Relaxed structures from a DFT study of In at the Σ11 (113)[1-10] symmetric tilt grain boundary in fcc Cu

They can include metastable forms and reference structures, such as a clean host or a free molecule. Learned potentials proposed many of the starting structures, and made any amorphous part.

A periodic cell (Cu175In), relaxed in r2SCAN with the first 24 atoms held:
176
Lattice="5.0567 -8.3857 0 5.0567 8.3857 0 0 0 24.0057" pbc="T T T"
Cu 5.689 -6.271 0
Cu 1.896 -2.078 0
Cu 4.424 -2.078 0
Cu 6.953 -2.078 0
Cu 3.16 2.115 0
Cu 5.689 2.115 0
Cu 8.217 2.115 0
Cu 4.424 6.308 0
Cu 3.16 -3.997 1.195
Cu 5.689 -3.997 1.195
Cu 1.896 0.196 1.195
Cu 4.425 0.196 1.195
Cu 6.953 0.196 1.195
Cu 9.481 0.196 1.195
Cu 3.16 4.389 1.195
Cu 5.689 4.389 1.195
Cu 3.16 -3.997 22.811
Cu 5.689 -3.997 22.811
Cu 1.896 0.196 22.811
Cu 4.425 0.196 22.811
Cu 6.953 0.196 22.811
Cu 9.481 0.196 22.811
Cu 3.16 4.389 22.811
Cu 5.689 4.389 22.811
Cu 4.428 -5.913 2.199
Cu 3.164 -1.721 2.197
Cu 5.692 -1.721 2.197
Cu 8.22 -1.721 2.197
Cu 1.898 2.473 2.2
Cu 4.426 2.472 2.197
Cu 6.956 2.472 2.196
Cu 5.692 6.665 2.198
Cu 4.431 -3.62 3.322
Cu 6.957 -3.621 3.322
Cu 0.637 0.571 3.32
Cu 3.166 0.571 3.318
Cu 5.694 0.571 3.316
Cu 8.222 0.571 3.318
Cu 4.428 4.764 3.32
Cu 6.96 4.764 3.319
Cu 5.697 -5.53 4.368
Cu 1.908 -1.339 4.36
Cu 4.436 -1.339 4.362
Cu 6.96 -1.339 4.363
Cu 3.168 2.855 4.363
Cu 5.697 2.854 4.357
Cu 8.227 2.855 4.363
Cu 4.432 7.046 4.361
Cu 3.175 -3.238 5.46
Cu 5.701 -3.236 5.468
Cu 1.909 0.955 5.454
Cu 4.44 0.954 5.452
Cu 6.962 0.954 5.453
Cu 9.491 0.955 5.455
Cu 3.169 5.148 5.461
Cu 5.701 5.148 5.453
Cu 4.439 -5.142 6.521
Cu 6.968 -5.142 6.521
Cu 0.648 -0.953 6.505
Cu 3.18 -0.952 6.51
Cu 5.704 -0.95 6.52
Cu 8.228 -0.952 6.512
Cu 4.442 3.242 6.508
Cu 6.966 3.243 6.508
Cu 5.707 -7.047 7.594
Cu 1.914 -2.852 7.603
Cu 4.442 -2.846 7.622
Cu 6.972 -2.846 7.623
Cu 3.189 1.341 7.593
Cu 5.707 1.342 7.605
Cu 8.224 1.341 7.595
Cu 4.443 5.534 7.603
Cu 1.92 -0.577 8.642
Cu 9.5 -0.576 8.643
Cu 3.17 -4.755 8.655
Cu 5.71 -4.756 8.668
Cu 4.445 -0.563 8.665
Cu 6.973 -0.562 8.666
Cu 3.192 3.63 8.653
Cu 5.709 3.619 8.651
Cu 4.415 -6.677 9.72
Cu 1.951 1.707 9.718
Cu 3.171 -2.457 9.784
Cu 5.712 -2.456 9.792
Cu 8.253 -2.457 9.784
Cu 4.456 1.722 9.776
Cu 6.966 1.722 9.777
Cu 5.712 5.883 9.765
Cu 4.408 -4.344 10.787
Cu 7.016 -4.345 10.785
Cu 0.655 -0.294 10.766
Cu 3.183 -0.196 10.802
Cu 5.711 -0.187 10.807
Cu 8.239 -0.194 10.803
Cu 4.461 3.992 10.799
Cu 6.964 3.992 10.8
In 5.715 -6.364 12.004
Cu 1.932 -2.145 12.004
Cu 4.455 -2.098 12.004
Cu 6.981 -2.098 12.003
Cu 3.276 2.085 12.003
Cu 5.718 2.071 12.004
Cu 8.158 2.087 12.004
Cu 4.447 6.241 12.004
Cu 4.412 -4.343 13.222
Cu 7.02 -4.344 13.22
Cu 0.664 -0.294 13.241
Cu 3.193 -0.195 13.204
Cu 5.721 -0.186 13.2
Cu 8.249 -0.194 13.204
Cu 4.465 3.993 13.207
Cu 6.968 3.993 13.209
Cu 3.174 -2.457 14.224
Cu 5.716 -2.456 14.215
Cu 8.257 -2.457 14.223
Cu 4.461 1.722 14.23
Cu 6.971 1.722 14.231
Cu 5.716 5.883 14.243
Cu 4.42 -6.677 14.289
Cu 1.957 1.708 14.287
Cu 5.713 -4.755 15.339
Cu 4.451 -0.562 15.341
Cu 6.979 -0.562 15.341
Cu 3.173 -4.755 15.353
Cu 1.925 -0.576 15.365
Cu 9.505 -0.575 15.365
Cu 3.196 3.632 15.352
Cu 5.712 3.619 15.357
Cu 5.711 -7.046 16.413
Cu 1.917 -2.852 16.404
Cu 4.445 -2.846 16.384
Cu 6.975 -2.846 16.384
Cu 3.193 1.342 16.412
Cu 5.71 1.341 16.401
Cu 8.228 1.341 16.413
Cu 4.446 5.535 16.404
Cu 4.442 -5.142 17.486
Cu 6.972 -5.141 17.486
Cu 0.65 -0.953 17.503
Cu 3.183 -0.952 17.496
Cu 5.707 -0.951 17.487
Cu 8.231 -0.952 17.496
Cu 4.445 3.243 17.499
Cu 6.968 3.243 17.5
Cu 3.177 -3.238 18.545
Cu 5.703 -3.236 18.538
Cu 3.172 5.149 18.545
Cu 1.913 0.955 18.552
Cu 4.442 0.955 18.554
Cu 6.964 0.954 18.554
Cu 9.494 0.955 18.552
Cu 5.703 5.148 18.552
Cu 5.699 -5.53 19.639
Cu 1.909 -1.34 19.647
Cu 4.437 -1.339 19.645
Cu 6.961 -1.339 19.645
Cu 3.17 2.855 19.643
Cu 5.699 2.855 19.649
Cu 8.229 2.854 19.643
Cu 4.432 7.046 19.646
Cu 4.432 -3.621 20.684
Cu 6.958 -3.621 20.684
Cu 0.638 0.571 20.686
Cu 3.167 0.571 20.688
Cu 5.695 0.571 20.69
Cu 8.223 0.571 20.688
Cu 4.429 4.764 20.686
Cu 6.96 4.764 20.686
Cu 4.428 -5.913 21.807
Cu 3.163 -1.721 21.809
Cu 5.691 -1.722 21.81
Cu 8.219 -1.721 21.809
Cu 1.898 2.473 21.806
Cu 4.427 2.473 21.809
Cu 6.957 2.473 21.809
Cu 5.691 6.665 21.808

A periodic cell (Cu175In), relaxed in r2SCAN with the first 24 atoms held:
176
Lattice="5.0567 -8.3857 0 5.0567 8.3857 0 0 0 24.0057" pbc="T T T"
Cu 5.689 -6.271 0
Cu 1.896 -2.078 0
Cu 4.424 -2.078 0
Cu 6.953 -2.078 0
Cu 3.16 2.115 0
Cu 5.689 2.115 0
Cu 8.217 2.115 0
Cu 4.424 6.308 0
Cu 3.16 -3.997 1.195
Cu 5.689 -3.997 1.195
Cu 1.896 0.196 1.195
Cu 4.425 0.196 1.195
Cu 6.953 0.196 1.195
Cu 9.481 0.196 1.195
Cu 3.16 4.389 1.195
Cu 5.689 4.389 1.195
Cu 3.16 -3.997 22.811
Cu 5.689 -3.997 22.811
Cu 1.896 0.196 22.811
Cu 4.425 0.196 22.811
Cu 6.953 0.196 22.811
Cu 9.481 0.196 22.811
Cu 3.16 4.389 22.811
Cu 5.689 4.389 22.811
Cu 4.428 -5.912 2.195
Cu 3.164 -1.719 2.197
Cu 5.693 -1.718 2.199
Cu 8.219 -1.718 2.199
Cu 1.899 2.474 2.197
Cu 4.427 2.474 2.195
Cu 6.956 2.473 2.193
Cu 5.69 6.667 2.197
Cu 4.431 -3.616 3.319
Cu 6.958 -3.615 3.323
Cu 0.635 0.575 3.318
Cu 3.167 0.576 3.317
Cu 5.696 0.576 3.319
Cu 8.221 0.576 3.319
Cu 4.428 4.77 3.319
Cu 6.958 4.769 3.315
Cu 5.696 -5.525 4.358
Cu 1.905 -1.332 4.357
Cu 4.436 -1.331 4.363
Cu 6.962 -1.33 4.369
Cu 3.169 2.861 4.357
Cu 5.699 2.86 4.353
Cu 8.224 2.86 4.354
Cu 4.43 7.054 4.364
Cu 1.907 0.964 5.449
Cu 3.171 -3.227 5.451
Cu 5.7 -3.226 5.463
Cu 4.439 0.964 5.455
Cu 6.964 0.965 5.462
Cu 9.489 0.964 5.456
Cu 3.171 5.16 5.463
Cu 5.7 5.159 5.45
Cu 4.431 -5.133 6.498
Cu 6.967 -5.133 6.505
Cu 0.647 -0.938 6.507
Cu 3.174 -0.939 6.506
Cu 5.703 -0.936 6.524
Cu 8.232 -0.936 6.525
Cu 4.446 3.252 6.497
Cu 6.967 3.252 6.5
Cu 5.705 -7.035 7.598
Cu 1.913 -2.841 7.595
Cu 4.432 -2.831 7.603
Cu 6.97 -2.833 7.619
Cu 3.178 1.35 7.596
Cu 5.705 1.361 7.615
Cu 8.235 1.361 7.616
Cu 4.45 5.554 7.603
Cu 5.675 -4.758 8.62
Cu 3.167 -4.75 8.645
Cu 1.916 -0.576 8.649
Cu 3.212 3.626 8.617
Cu 5.719 3.635 8.643
Cu 4.432 -0.539 8.659
Cu 6.972 -0.536 8.67
Cu 9.512 -0.54 8.659
Cu 4.45 -6.656 9.795
Cu 3.167 -2.464 9.775
Cu 5.666 -2.402 9.765
Cu 8.28 -2.403 9.764
Cu 1.918 1.651 9.756
Cu 4.441 1.728 9.793
Cu 6.974 1.74 9.793
Cu 5.724 5.921 9.774
Cu 4.346 -4.388 10.802
Cu 0.653 -0.223 10.81
Cu 3.183 -0.222 10.811
Cu 5.705 -0.166 10.814
Cu 8.244 -0.166 10.813
Cu 4.542 3.995 10.798
Cu 6.972 3.996 10.802
In 6.972 -4.37 10.885
Cu 1.925 -2.141 12.003
Cu 4.453 -2.121 12.009
Cu 5.726 2.074 12.018
Cu 8.235 2.074 12.018
Cu 4.452 6.264 12.007
Cu 5.685 -6.399 12.05
Cu 6.981 -2.006 12.056
Cu 3.218 1.989 12.05
Cu 4.465 -4.406 13.211
Cu 0.668 -0.233 13.215
Cu 3.183 -0.231 13.216
Cu 5.702 -0.18 13.216
Cu 8.262 -0.182 13.215
Cu 4.443 3.981 13.209
Cu 6.983 3.986 13.199
Cu 6.982 -4.417 13.37
Cu 4.455 -6.675 14.238
Cu 3.186 -2.492 14.219
Cu 5.704 -2.467 14.232
Cu 8.255 -2.467 14.231
Cu 4.447 1.711 14.237
Cu 6.98 1.717 14.226
Cu 5.716 5.893 14.218
Cu 1.923 1.681 14.255
Cu 3.18 -4.771 15.343
Cu 4.443 -0.577 15.35
Cu 6.977 -0.572 15.339
Cu 5.718 3.615 15.342
Cu 5.693 -4.781 15.39
Cu 1.92 -0.593 15.355
Cu 9.511 -0.577 15.35
Cu 3.206 3.605 15.39
Cu 5.709 -7.061 16.41
Cu 1.916 -2.864 16.394
Cu 4.438 -2.858 16.395
Cu 6.974 -2.862 16.387
Cu 3.181 1.325 16.41
Cu 5.709 1.333 16.393
Cu 8.237 1.334 16.393
Cu 4.452 5.528 16.395
Cu 4.432 -5.155 17.503
Cu 6.97 -5.157 17.506
Cu 0.65 -0.962 17.497
Cu 3.177 -0.963 17.496
Cu 5.707 -0.961 17.485
Cu 8.233 -0.96 17.485
Cu 4.451 3.231 17.503
Cu 6.97 3.233 17.492
Cu 3.172 -3.244 18.548
Cu 5.701 -3.245 18.541
Cu 4.44 0.945 18.55
Cu 6.966 0.948 18.544
Cu 9.492 0.945 18.55
Cu 3.175 5.141 18.542
Cu 5.704 5.142 18.549
Cu 1.909 0.945 18.555
Cu 5.696 -5.538 19.647
Cu 1.906 -1.345 19.647
Cu 4.436 -1.345 19.643
Cu 6.962 -1.344 19.639
Cu 3.172 2.848 19.647
Cu 5.701 2.848 19.648
Cu 8.224 2.848 19.648
Cu 4.432 7.041 19.643
Cu 4.431 -3.625 20.685
Cu 6.959 -3.625 20.683
Cu 0.636 0.566 20.688
Cu 3.167 0.566 20.688
Cu 5.696 0.567 20.687
Cu 8.221 0.567 20.686
Cu 4.43 4.761 20.685
Cu 6.959 4.761 20.688
Cu 4.427 -5.915 21.809
Cu 3.164 -1.723 21.809
Cu 5.692 -1.723 21.807
Cu 8.219 -1.723 21.807
Cu 1.899 2.471 21.808
Cu 4.427 2.471 21.809
Cu 6.955 2.47 21.811
Cu 5.69 6.663 21.808

A periodic cell (Cu175In), relaxed in r2SCAN with the first 24 atoms held:
176
Lattice="5.0567 -8.3857 0 5.0567 8.3857 0 0 0 24.0057" pbc="T T T"
Cu 5.689 -6.271 0
Cu 1.896 -2.078 0
Cu 4.424 -2.078 0
Cu 6.953 -2.078 0
Cu 3.16 2.115 0
Cu 5.689 2.115 0
Cu 8.217 2.115 0
Cu 4.424 6.308 0
Cu 3.16 -3.997 1.195
Cu 5.689 -3.997 1.195
Cu 1.896 0.196 1.195
Cu 4.425 0.196 1.195
Cu 6.953 0.196 1.195
Cu 9.481 0.196 1.195
Cu 3.16 4.389 1.195
Cu 5.689 4.389 1.195
Cu 3.16 -3.997 22.811
Cu 5.689 -3.997 22.811
Cu 1.896 0.196 22.811
Cu 4.425 0.196 22.811
Cu 6.953 0.196 22.811
Cu 9.481 0.196 22.811
Cu 3.16 4.389 22.811
Cu 5.689 4.389 22.811
Cu 4.428 -5.911 2.197
Cu 3.165 -1.719 2.195
Cu 5.693 -1.719 2.197
Cu 8.219 -1.72 2.198
Cu 1.899 2.476 2.201
Cu 4.426 2.475 2.197
Cu 6.956 2.474 2.194
Cu 5.69 6.666 2.196
Cu 4.433 -3.617 3.32
Cu 6.959 -3.615 3.326
Cu 0.636 0.576 3.316
Cu 3.167 0.576 3.315
Cu 5.697 0.575 3.313
Cu 8.22 0.575 3.314
Cu 4.427 4.769 3.321
Cu 6.959 4.769 3.315
Cu 5.697 -5.523 4.367
Cu 1.905 -1.333 4.353
Cu 4.436 -1.333 4.359
Cu 6.962 -1.332 4.367
Cu 3.17 2.863 4.367
Cu 5.699 2.862 4.355
Cu 8.225 2.862 4.356
Cu 4.43 7.053 4.361
Cu 1.908 0.961 5.445
Cu 4.446 0.962 5.441
Cu 9.484 0.963 5.444
Cu 3.171 -3.229 5.451
Cu 5.7 -3.225 5.469
Cu 6.965 0.964 5.452
Cu 3.172 5.161 5.469
Cu 5.701 5.158 5.451
Cu 4.429 -5.128 6.51
Cu 6.968 -5.129 6.522
Cu 0.647 -0.945 6.505
Cu 3.175 -0.947 6.503
Cu 5.702 -0.934 6.52
Cu 8.232 -0.933 6.521
Cu 6.968 3.248 6.505
Cu 4.45 3.258 6.509
Cu 5.674 -7.043 7.562
Cu 1.913 -2.867 7.602
Cu 4.427 -2.826 7.611
Cu 6.969 -2.817 7.622
Cu 3.211 1.34 7.558
Cu 5.716 1.351 7.606
Cu 8.226 1.351 7.607
Cu 4.454 5.56 7.612
Cu 5.674 -4.697 8.647
Cu 1.916 -0.642 8.649
Cu 3.212 3.689 8.645
Cu 3.17 -4.763 8.665
Cu 4.444 -0.564 8.67
Cu 6.972 -0.551 8.675
Cu 9.5 -0.563 8.672
Cu 5.716 3.622 8.664
Cu 4.368 -6.675 9.805
Cu 3.179 -2.511 9.797
Cu 5.698 -2.448 9.801
Cu 8.245 -2.448 9.801
In 1.92 1.72 9.834
Cu 4.527 1.709 9.803
Cu 6.975 1.715 9.801
Cu 5.708 5.875 9.797
Cu 4.443 -4.407 10.823
Cu 0.598 -0.289 10.848
Cu 3.24 -0.292 10.849
Cu 5.729 -0.207 10.83
Cu 8.221 -0.207 10.83
Cu 4.44 3.978 10.821
Cu 6.97 3.967 10.82
Cu 6.969 -4.288 10.861
Cu 1.922 -2.152 12.021
Cu 4.464 -2.153 12.029
Cu 6.979 -2.096 12.04
Cu 5.727 2.062 12.031
Cu 8.233 2.062 12.032
Cu 4.439 6.233 12.028
Cu 5.677 -6.308 12.102
Cu 3.226 2.076 12.102
Cu 4.446 -4.398 13.225
Cu 6.983 -4.393 13.239
Cu 0.663 -0.218 13.232
Cu 3.183 -0.218 13.232
Cu 5.707 -0.204 13.22
Cu 8.252 -0.204 13.22
Cu 4.463 3.986 13.223
Cu 6.982 3.981 13.218
Cu 3.184 -2.486 14.231
Cu 5.712 -2.481 14.234
Cu 8.246 -2.481 14.234
Cu 4.458 1.706 14.25
Cu 6.978 1.708 14.234
Cu 5.717 5.9 14.23
Cu 4.441 -6.679 14.25
Cu 1.922 1.704 14.252
Cu 6.976 -0.579 15.347
Cu 3.18 -4.772 15.354
Cu 5.709 -4.774 15.355
Cu 1.919 -0.583 15.361
Cu 4.447 -0.582 15.356
Cu 9.504 -0.581 15.357
Cu 3.188 3.612 15.355
Cu 5.715 3.614 15.354
Cu 5.706 -7.056 16.405
Cu 1.915 -2.861 16.398
Cu 4.443 -2.862 16.396
Cu 6.973 -2.862 16.394
Cu 3.181 1.33 16.405
Cu 5.71 1.331 16.402
Cu 8.233 1.331 16.402
Cu 4.445 5.525 16.397
Cu 4.44 -5.154 17.495
Cu 6.969 -5.153 17.493
Cu 0.647 -0.961 17.498
Cu 3.177 -0.962 17.497
Cu 5.706 -0.961 17.493
Cu 8.231 -0.961 17.494
Cu 4.442 3.233 17.495
Cu 6.969 3.233 17.496
Cu 3.173 -3.245 18.548
Cu 5.701 -3.245 18.546
Cu 1.909 0.947 18.55
Cu 3.172 5.141 18.546
Cu 5.701 5.141 18.548
Cu 4.438 0.947 18.55
Cu 6.965 0.947 18.551
Cu 9.492 0.947 18.55
Cu 5.698 -5.537 19.644
Cu 1.905 -1.345 19.646
Cu 4.434 -1.345 19.645
Cu 6.962 -1.345 19.645
Cu 3.17 2.849 19.644
Cu 5.698 2.849 19.646
Cu 8.226 2.848 19.645
Cu 4.432 7.041 19.645
Cu 4.43 -3.626 20.686
Cu 6.958 -3.625 20.685
Cu 0.637 0.567 20.687
Cu 3.166 0.568 20.687
Cu 5.694 0.567 20.688
Cu 8.222 0.567 20.688
Cu 4.429 4.76 20.686
Cu 6.958 4.76 20.687
Cu 4.427 -5.915 21.808
Cu 3.162 -1.722 21.809
Cu 5.691 -1.723 21.809
Cu 8.219 -1.723 21.809
Cu 1.899 2.471 21.808
Cu 4.427 2.471 21.808
Cu 6.955 2.471 21.809
Cu 5.691 6.663 21.809

A periodic cell (Cu175In), relaxed in r2SCAN with the first 24 atoms held:
176
Lattice="5.0567 -8.3857 0 5.0567 8.3857 0 0 0 24.0057" pbc="T T T"
Cu 5.689 -6.271 0
Cu 1.896 -2.078 0
Cu 4.424 -2.078 0
Cu 6.953 -2.078 0
Cu 3.16 2.115 0
Cu 5.689 2.115 0
Cu 8.217 2.115 0
Cu 4.424 6.308 0
Cu 3.16 -3.997 1.195
Cu 5.689 -3.997 1.195
Cu 1.896 0.196 1.195
Cu 4.425 0.196 1.195
Cu 6.953 0.196 1.195
Cu 9.481 0.196 1.195
Cu 3.16 4.389 1.195
Cu 5.689 4.389 1.195
Cu 3.16 -3.997 22.811
Cu 5.689 -3.997 22.811
Cu 1.896 0.196 22.811
Cu 4.425 0.196 22.811
Cu 6.953 0.196 22.811
Cu 9.481 0.196 22.811
Cu 3.16 4.389 22.811
Cu 5.689 4.389 22.811
Cu 4.425 -5.912 2.191
Cu 3.163 -1.718 2.193
Cu 5.695 -1.718 2.199
Cu 8.22 -1.716 2.204
Cu 1.898 2.474 2.193
Cu 4.429 2.475 2.191
Cu 6.959 2.473 2.19
Cu 5.689 6.668 2.199
Cu 4.429 -3.613 3.313
Cu 6.958 -3.612 3.325
Cu 0.633 0.576 3.318
Cu 3.166 0.576 3.311
Cu 5.698 0.576 3.317
Cu 8.222 0.578 3.325
Cu 4.429 4.774 3.325
Cu 6.959 4.773 3.313
Cu 5.686 -5.523 4.343
Cu 3.169 2.86 4.345
Cu 5.708 2.862 4.341
Cu 1.906 -1.328 4.356
Cu 4.432 -1.329 4.356
Cu 6.961 -1.325 4.375
Cu 8.225 2.864 4.355
Cu 4.433 7.061 4.375
Cu 3.171 -3.229 5.449
Cu 1.907 0.961 5.446
Cu 4.436 0.959 5.444
Cu 5.687 -3.217 5.454
Cu 6.963 0.976 5.467
Cu 9.493 0.977 5.468
Cu 3.171 5.164 5.469
Cu 5.712 5.168 5.453
Cu 4.427 -5.131 6.513
Cu 6.927 -5.145 6.457
Cu 3.174 -0.963 6.509
Cu 0.658 -0.92 6.52
Cu 5.689 -0.92 6.519
Cu 8.23 -0.914 6.528
Cu 4.478 3.239 6.455
Cu 6.977 3.254 6.511
Cu 5.706 -7.034 7.633
Cu 1.922 -2.846 7.615
Cu 4.428 -2.845 7.615
Cu 6.927 -2.776 7.596
Cu 3.176 1.261 7.592
Cu 5.703 1.35 7.632
Cu 8.232 1.362 7.634
Cu 4.479 5.609 7.596
Cu 3.176 -4.764 8.68
Cu 5.628 -4.76 8.684
Cu 1.909 -0.594 8.686
Cu 4.446 -0.594 8.686
Cu 6.97 -0.546 8.689
Cu 9.498 -0.546 8.689
In 3.176 3.622 8.692
Cu 5.781 3.624 8.681
Cu 4.435 -6.672 9.826
Cu 3.178 -2.495 9.806
Cu 5.704 -2.484 9.812
Cu 6.981 1.713 9.826
Cu 5.708 5.9 9.81
Cu 8.235 -2.407 9.861
Cu 1.877 1.65 9.856
Cu 4.482 1.651 9.856
Cu 4.419 -4.407 10.839
Cu 0.635 -0.234 10.837
Cu 3.18 -0.238 10.829
Cu 5.725 -0.234 10.838
Cu 6.987 3.979 10.837
Cu 6.907 -4.389 10.905
Cu 8.236 -0.182 10.85
Cu 4.5 3.997 10.903
Cu 5.705 -6.335 12.043
Cu 1.921 -2.141 12.023
Cu 4.452 -2.14 12.024
Cu 3.185 2.063 12.032
Cu 5.723 2.051 12.042
Cu 8.243 2.066 12.043
Cu 4.45 6.261 12.049
Cu 6.979 -2.124 12.05
Cu 4.461 -4.404 13.225
Cu 0.662 -0.213 13.226
Cu 3.187 -0.215 13.217
Cu 5.711 -0.212 13.226
Cu 8.243 -0.205 13.233
Cu 6.978 3.982 13.225
Cu 6.99 -4.406 13.261
Cu 4.449 3.979 13.26
Cu 4.451 -6.679 14.239
Cu 3.187 -2.487 14.226
Cu 5.712 -2.485 14.236
Cu 8.244 -2.481 14.244
Cu 1.923 1.702 14.237
Cu 4.447 1.702 14.237
Cu 6.976 1.707 14.238
Cu 5.719 5.9 14.236
Cu 3.184 -4.774 15.352
Cu 5.709 -4.777 15.363
Cu 1.921 -0.582 15.353
Cu 4.444 -0.583 15.353
Cu 6.973 -0.582 15.355
Cu 9.506 -0.581 15.355
Cu 3.185 3.607 15.375
Cu 5.716 3.609 15.363
Cu 5.708 -7.057 16.401
Cu 1.918 -2.862 16.397
Cu 4.442 -2.863 16.397
Cu 6.971 -2.863 16.4
Cu 3.179 1.328 16.402
Cu 5.706 1.328 16.4
Cu 8.235 1.33 16.398
Cu 4.447 5.523 16.4
Cu 4.439 -5.155 17.497
Cu 6.967 -5.156 17.502
Cu 0.649 -0.962 17.495
Cu 3.176 -0.962 17.496
Cu 5.704 -0.963 17.494
Cu 8.233 -0.962 17.494
Cu 4.443 3.229 17.502
Cu 6.971 3.231 17.497
Cu 3.173 -3.245 18.548
Cu 5.7 -3.246 18.548
Cu 6.965 0.946 18.548
Cu 9.493 0.946 18.548
Cu 3.173 5.139 18.548
Cu 5.703 5.14 18.549
Cu 1.908 0.946 18.55
Cu 4.437 0.946 18.55
Cu 5.696 -5.538 19.647
Cu 1.905 -1.345 19.646
Cu 4.434 -1.345 19.646
Cu 6.962 -1.345 19.644
Cu 3.169 2.847 19.648
Cu 5.699 2.848 19.648
Cu 8.226 2.848 19.647
Cu 4.433 7.04 19.645
Cu 4.43 -3.626 20.687
Cu 6.958 -3.626 20.686
Cu 0.637 0.567 20.687
Cu 3.166 0.567 20.688
Cu 5.694 0.567 20.687
Cu 8.222 0.567 20.686
Cu 4.43 4.76 20.687
Cu 6.959 4.76 20.687
Cu 4.426 -5.916 21.809
Cu 3.163 -1.722 21.809
Cu 5.691 -1.723 21.809
Cu 8.219 -1.723 21.808
Cu 1.898 2.47 21.809
Cu 4.427 2.47 21.81
Cu 6.955 2.47 21.81
Cu 5.691 6.663 21.809
